Relaxed surfaces of YHfAgSe4 (P4122)

Miller indices refer to the conventional cell with roughly a = 8.1 Å, c = 11.4 Å. A slab's termination, or an adsorbate's site, needn't be the most stable one. Unless it was free, the lattice is the bulk crystal's, which may come from another functional.

A (001) slab (8 Ag, 8 Hf, 32 Se and 8 Y atoms), relaxed in r2SCAN with the first 26 atoms held:
56
Lattice="8.1034 0 0 0 16.2068 0 0 0 26.6852" pbc="T T F"
Se 4.012 5.944 11.752
Se 4.012 14.048 11.752
Y 2.132 0 11.919
Se 0.241 2.135 11.91
Hf 2.084 4.052 11.919
Se 0.241 5.968 11.929
Y 2.132 8.103 11.919
Se 0.241 10.238 11.91
Hf 2.084 12.155 11.919
Se 0.241 14.072 11.929
Se 4.012 2.159 12.087
Se 4.012 10.262 12.087
Ag 6.125 6.125 13.343
Ag 6.125 14.229 13.343
Se 2.159 4.012 14.598
Se 2.159 12.116 14.598
Se 2.135 0.241 14.775
Se 5.968 0.241 14.756
Y 0 2.132 14.766
Hf 4.052 2.084 14.766
Se 2.135 8.345 14.775
Se 5.968 8.345 14.756
Y 0 10.236 14.766
Hf 4.052 10.188 14.766
Se 5.944 4.012 14.933
Se 5.944 12.116 14.933
Se 5.864 12.338 8.504
Se 5.915 4.236 8.565
Se 2.143 7.771 8.933
Se 5.923 7.872 9.017
Se 2.132 15.855 8.99
Se 5.99 15.96 9.077
Hf 4.14 5.977 9.243
Y 8.013 5.971 9.198
Ag 3.64 9.939 9.193
Se 2.172 12.197 9.227
Y 8.022 14.059 9.186
Hf 4.146 14.2 9.241
Se 2.142 4.127 9.269
Ag 6.099 2.172 10.235
Ag 6.265 10.318 10.181
Ag 2.205 6.227 16.477
Ag 2.185 14.164 16.497
Ag 1.828 3.543 17.426
Hf 6.048 4.206 17.441
Se 4.082 10.259 17.404
Hf 6.042 12.207 17.445
Se 4.138 2.173 17.472
Y 5.96 8.113 17.494
Y 5.954 16.035 17.496
Se 7.853 14.049 17.6
Se 7.882 5.984 17.655
Se 7.795 10.246 17.692
Se 7.73 2.146 17.764
Se 4.239 5.915 18.159
Se 4.24 13.967 18.156

A (103) slab (12 Ag, 12 Hf, 48 Se and 12 Y atoms), relaxed in r2SCAN with the first 35 atoms held:
84
Lattice="8.1034 0 0 0 26.8441 0 0 0 25.7809" pbc="T T F"
Se 4.091 16.466 11.087
Se 4.012 2.802 11.2
Se 2.159 9.598 11.16
Se 0.241 2.899 11.35
Se 7.862 16.519 11.257
Se 2.135 22.905 11.389
Se 5.968 22.913 11.406
Se 5.944 9.74 11.464
Ag 1.978 12.187 11.704
Ag 6.125 25.522 11.745
Hf 4.052 7.924 12.129
Y 0 7.967 12.109
Hf 2.084 1.159 12.154
Y 5.971 14.582 12.154
Y 0 21.196 12.199
Hf 4.052 21.239 12.179
Ag 6.125 3.641 12.564
Ag 1.978 16.976 12.604
Se 5.944 19.423 12.845
Se 2.135 6.258 12.92
Se 5.968 6.25 12.903
Se 0.241 26.264 12.959
Se 7.862 12.644 13.051
Se 2.159 19.565 13.149
Se 4.012 26.361 13.109
Se 4.091 12.698 13.222
Hf 6.019 10.912 13.873
Y 2.132 24.334 13.873
Se 4.091 9.127 14.524
Se 2.159 2.26 14.597
Se 4.012 22.308 14.637
Se 7.862 9.181 14.694
Se 2.135 15.566 14.826
Se 5.968 15.574 14.843
Se 0.241 22.405 14.787
Se 4.463 23.502 7.233
Se 2.263 16.504 7.384
Se 0.847 10.065 7.512
Se 6.003 3.041 7.598
Se 2.179 3.222 7.954
Se 5.967 16.997 8.031
Ag 5.848 5.26 8.79
Y 0.107 15.316 8.781
Y 5.705 21.897 8.816
Y 8.076 1.633 8.893
Hf 4.175 1.721 8.927
Hf 4.002 15.247 8.872
Ag 1.801 18.529 8.866
Hf 1.798 8.389 8.977
Ag 7.305 11.012 9.3
Se 6.045 13.509 9.345
Ag 3.249 24.211 9.316
Se 5.949 26.731 9.358
Se 0.037 6.646 9.525
Se 3.968 6.954 9.48
Se 2.17 13.544 9.454
Se 7.85 20.043 9.518
Se 2.235 26.799 9.728
Se 3.972 19.937 9.802
Y 2.136 4.782 10.317
Hf 6.052 18.254 10.333
Se 5.922 2.304 14.79
Ag 1.928 10.54 15.21
Ag 2.628 4.89 15.283
Ag 6.161 18.226 15.337
Hf 4.014 0.411 15.434
Ag 6.14 23.704 15.382
Y 5.998 7.203 15.521
Y 8.091 13.773 15.54
Hf 2.083 20.53 15.485
Y 8.102 0.615 15.76
Hf 4.02 13.887 15.894
Se 0.1 5.61 16.045
Se 5.96 12.041 16.289
Se 2.178 25.754 16.402
Se 0.441 18.904 16.545
Se 4.141 19.473 16.645
Se 5.891 25.934 16.58
Hf 6.569 3.86 16.714
Se 2.053 12.443 16.846
Y 2.669 17.236 16.949
Se 4.524 5.38 17.059
Se 4.117 15.225 18.037
Se 7.781 2.203 18.066

A (210) slab (12 Ag, 12 Hf, 48 Se and 12 Y atoms), relaxed in r2SCAN with the first 34 atoms held:
84
Lattice="11.3852 0 0 0 18.1197 0 0 0 27.4545" pbc="T T F"
Se 5.702 2.885 11.71
Y 2.846 2.67 11.82
Se 11.376 2.453 11.925
Se 5.683 12.042 11.905
Y 8.539 11.825 12.011
Se 0.009 11.611 12.121
Se 2.837 5.426 12.557
Se 8.371 14.597 12.726
Ag 7.116 0.97 12.843
Y 5.693 5.531 12.774
Ag 4.269 9.987 12.757
Hf 5.693 14.548 12.795
Se 3.014 14.632 12.797
Se 8.548 5.642 12.988
Se 5.525 17.119 13.626
Se 0.168 17.19 13.591
Hf 2.846 17.188 13.675
Hf 8.539 8.18 13.78
Se 11.217 8.249 13.829
Se 5.86 8.178 13.864
Se 2.856 1.606 14.466
Ag 1.423 6.278 14.612
Y 0 1.717 14.681
Se 8.707 10.735 14.657
Hf 0 10.819 14.659
Se 2.679 10.77 14.728
Ag 9.962 15.38 14.698
Se 8.53 1.822 14.898
Se 5.702 13.757 15.334
Y 2.846 13.542 15.444
Se 5.683 4.795 15.529
Se 11.376 13.325 15.549
Y 8.539 4.578 15.634
Se 0.009 4.363 15.745
Se 5.751 1.425 7.707
Se 8.203 16.409 7.695
Y 8.497 0.961 8.494
Se 11.271 0.997 8.494
Se 8.247 3.756 9.035
Hf 5.732 3.482 9.245
Se 2.988 3.773 9.169
Se 8.512 12.875 9.312
Y 5.907 13.061 9.414
Ag 4.798 0.083 9.602
Se 5.357 6.124 9.607
Se 0.206 6.496 9.771
Se 11.247 15.602 9.918
Hf 8.674 15.566 9.973
Hf 2.712 6.221 10.176
Se 5.754 15.536 10.279
Ag 7.155 7.522 10.443
Se 3.004 8.813 10.62
Hf 0.011 0.025 10.746
Ag 10.025 4.57 10.833
Se 2.72 17.982 11.111
Se 8.71 17.993 11.072
Y 0.302 8.873 11.177
Se 8.808 9.143 11.211
Ag 0.585 14.112 11.818
Ag 6.278 11.256 15.637
Se 3.115 16.225 16.244
Se 8.413 7.385 16.343
Y 5.994 16.495 16.278
Se 3.017 7.375 16.382
Ag 4.332 2.678 16.622
Hf 5.704 7.222 16.709
Se 8.697 16.554 16.834
Ag 1.462 17.846 17.011
Se 0.061 9.831 17.175
Hf 8.405 1.027 17.279
Hf 2.981 9.802 17.482
Se 5.555 9.765 17.537
Se 5.899 0.751 17.683
Se 11.05 1.124 17.848
Ag 10.491 7.165 17.852
Y 0.214 12.306 18.04
Se 2.819 12.493 18.142
Hf 0.04 3.765 18.21
Se 8.681 3.474 18.286
Se 2.554 3.492 18.419
Y 2.804 6.287 18.96
Se 5.579 6.25 18.961
Se 0.059 5.823 19.747
Se 2.51 8.959 19.76
